Relaxed crystal structures

La2NiO4 (Cmce), relaxed in r2SCAN+U+rVV10:
{"group": "Cmce", "cell": {"a": 5.455, "b": 12.428, "c": 5.57}, "sites": [["La", "8f", 0, 0.1365, 0.4887], ["Ni", "4a", 0, 0, 0], ["O", "8e", 0.25, 0.4878, 0.25], ["O", "8f", 0, 0.1774, 0.0474]]}

Li2Ni4O5 (P-3m1), relaxed in r2SCAN+U+rVV10:
{"group": "P-3m1", "cell": {"a": 3.002, "c": 12.205}, "sites": [["O", "1a", 0, 0, 0], ["Ni", "2d", "2/3", "1/3", 0.0969], ["O", "2d", "1/3", "2/3", 0.1937], ["Ni", "2c", 0, 0, 0.2912], ["O", "2d", "2/3", "1/3", 0.3895], ["Li", "2d", "1/3", "2/3", 0.4416]]}

Li2Ni4O5 (P63mc), relaxed in r2SCAN+U+rVV10:
{"group": "P6_3mc", "cell": {"a": 2.992, "c": 24.749}, "sites": [["Li", "2b", "1/3", "2/3", 0.0337], ["O", "2a", 0, 0, 0.0583], ["Ni", "2b", "2/3", "1/3", 0.1073], ["O", "2b", "1/3", "2/3", 0.1553], ["Ni", "2a", 0, 0, 0.2034], ["O", "2b", "2/3", "1/3", 0.2511], ["Ni", "2b", "1/3", "2/3", 0.2993], ["O", "2a", 0, 0, 0.347], ["Ni", "2b", "2/3", "1/3", 0.3954], ["O", "2b", "1/3", "2/3", 0.444], ["Li", "2a", 0, 0, 0.4706]]}

Li2Ni5O6 (P-3m1), relaxed in r2SCAN+U+rVV10:
{"group": "P-3m1", "cell": {"a": 2.985, "c": 29.554}, "sites": [["Ni", "1a", 0, 0, 0], ["O", "2d", "2/3", "1/3", 0.0402], ["Ni", "2d", "1/3", "2/3", 0.0804], ["O", "2c", 0, 0, 0.1206], ["Ni", "2d", "2/3", "1/3", 0.1609], ["O", "2d", "1/3", "2/3", 0.2011], ["Ni", "2c", 0, 0, 0.2413], ["O", "2d", "2/3", "1/3", 0.2815], ["Ni", "2d", "1/3", "2/3", 0.322], ["O", "2c", 0, 0, 0.3629], ["Li", "2d", "2/3", "1/3", 0.3848], ["Li", "2d", "1/3", "2/3", 0.4378], ["O", "2d", "2/3", "1/3", 0.4589], ["Ni", "1b", 0, 0, 0.5]]}

Li4Ni9O11 (R-3m), relaxed in r2SCAN+U+rVV10:
{"group": "R-3m", "cell": {"a": 2.988, "c": 81.436}, "sites": [["O", "3a", 0, 0, 0], ["Ni", "6c", 0, 0, 0.3187], ["O", "6c", 0, 0, 0.3625], ["Ni", "6c", 0, 0, 0.0438], ["O", "6c", 0, 0, 0.275], ["Ni", "6c", 0, 0, 0.4063], ["O", "6c", 0, 0, 0.0875], ["Ni", "6c", 0, 0, 0.2312], ["O", "6c", 0, 0, 0.4503], ["Li", "6c", 0, 0, 0.125], ["Li", "6c", 0, 0, 0.1892], ["O", "6c", 0, 0, 0.1518], ["Ni", "3b", 0, 0, 0.5]]}

Li2NiO2 (R-3m), relaxed in r2SCAN+U+rVV10:
{"group": "R-3m", "cell": {"a": 3.07, "c": 76.01}, "sites": [["Ni", "3a", 0, 0, 0], ["O", "6c", 0, 0, 0.3178], ["Li", "6c", 0, 0, 0.357], ["Li", "6c", 0, 0, 0.291], ["O", "6c", 0, 0, 0.3838], ["Ni", "6c", 0, 0, 0.0661], ["O", "6c", 0, 0, 0.2517], ["Li", "6c", 0, 0, 0.4229], ["Li", "6c", 0, 0, 0.2236], ["O", "6c", 0, 0, 0.118], ["Ni", "6c", 0, 0, 0.467], ["O", "6c", 0, 0, 0.1841], ["Li", "6c", 0, 0, 0.1573]]}

Li2Ni5O6 (R-3m), relaxed in r2SCAN+U+rVV10:
{"group": "R-3m", "cell": {"a": 2.985, "c": 88.647}, "sites": [["Ni", "3a", 0, 0, 0], ["O", "6c", 0, 0, 0.3467], ["Ni", "6c", 0, 0, 0.3065], ["O", "6c", 0, 0, 0.0402], ["Ni", "6c", 0, 0, 0.387], ["O", "6c", 0, 0, 0.2663], ["Ni", "6c", 0, 0, 0.0805], ["O", "6c", 0, 0, 0.4272], ["Ni", "6c", 0, 0, 0.226], ["O", "6c", 0, 0, 0.121], ["Li", "6c", 0, 0, 0.4613], ["Li", "6c", 0, 0, 0.1456], ["O", "6c", 0, 0, 0.1804], ["Ni", "3b", 0, 0, 0.5]]}

Li2Ni5O6 (P-3m1), relaxed in r2SCANh:
{"group": "P-3m1", "cell": {"a": 2.98, "c": 29.569}, "sites": [["Ni", "1a", 0, 0, 0], ["O", "2d", "2/3", "1/3", 0.0401], ["Ni", "2d", "1/3", "2/3", 0.0802], ["O", "2c", 0, 0, 0.1203], ["Ni", "2d", "2/3", "1/3", 0.1604], ["O", "2d", "1/3", "2/3", 0.2005], ["Ni", "2c", 0, 0, 0.2406], ["O", "2d", "2/3", "1/3", 0.2807], ["Ni", "2d", "1/3", "2/3", 0.321], ["O", "2c", 0, 0, 0.3618], ["Li", "2d", "2/3", "1/3", 0.3837], ["Li", "2d", "1/3", "2/3", 0.4381], ["O", "2d", "2/3", "1/3", 0.4591], ["Ni", "1b", 0, 0, 0.5]]}

Li2Ni6O7 (R-3m), relaxed in r2SCAN+U+rVV10:
{"group": "R-3m", "cell": {"a": 2.987, "c": 51.025}, "sites": [["O", "3a", 0, 0, 0], ["Ni", "6c", 0, 0, 0.3101], ["O", "6c", 0, 0, 0.3799], ["Ni", "6c", 0, 0, 0.0698], ["O", "6c", 0, 0, 0.2402], ["Ni", "6c", 0, 0, 0.4499], ["O", "6c", 0, 0, 0.1402], ["Li", "6c", 0, 0, 0.1807]]}

Li2Ni4O5 (P-3m1), relaxed in r2SCAN+U+rVV10:
{"group": "P-3m1", "cell": {"a": 3, "c": 24.429}, "sites": [["O", "1a", 0, 0, 0], ["Ni", "2d", "2/3", "1/3", 0.0484], ["O", "2d", "1/3", "2/3", 0.0969], ["Ni", "2c", 0, 0, 0.1453], ["O", "2d", "2/3", "1/3", 0.1937], ["Ni", "2d", "1/3", "2/3", 0.2422], ["O", "2c", 0, 0, 0.2906], ["Ni", "2d", "2/3", "1/3", 0.3393], ["O", "2d", "1/3", "2/3", 0.3885], ["Li", "2c", 0, 0, 0.4148], ["Li", "2d", "1/3", "2/3", 0.4718], ["O", "1b", 0, 0, 0.5]]}
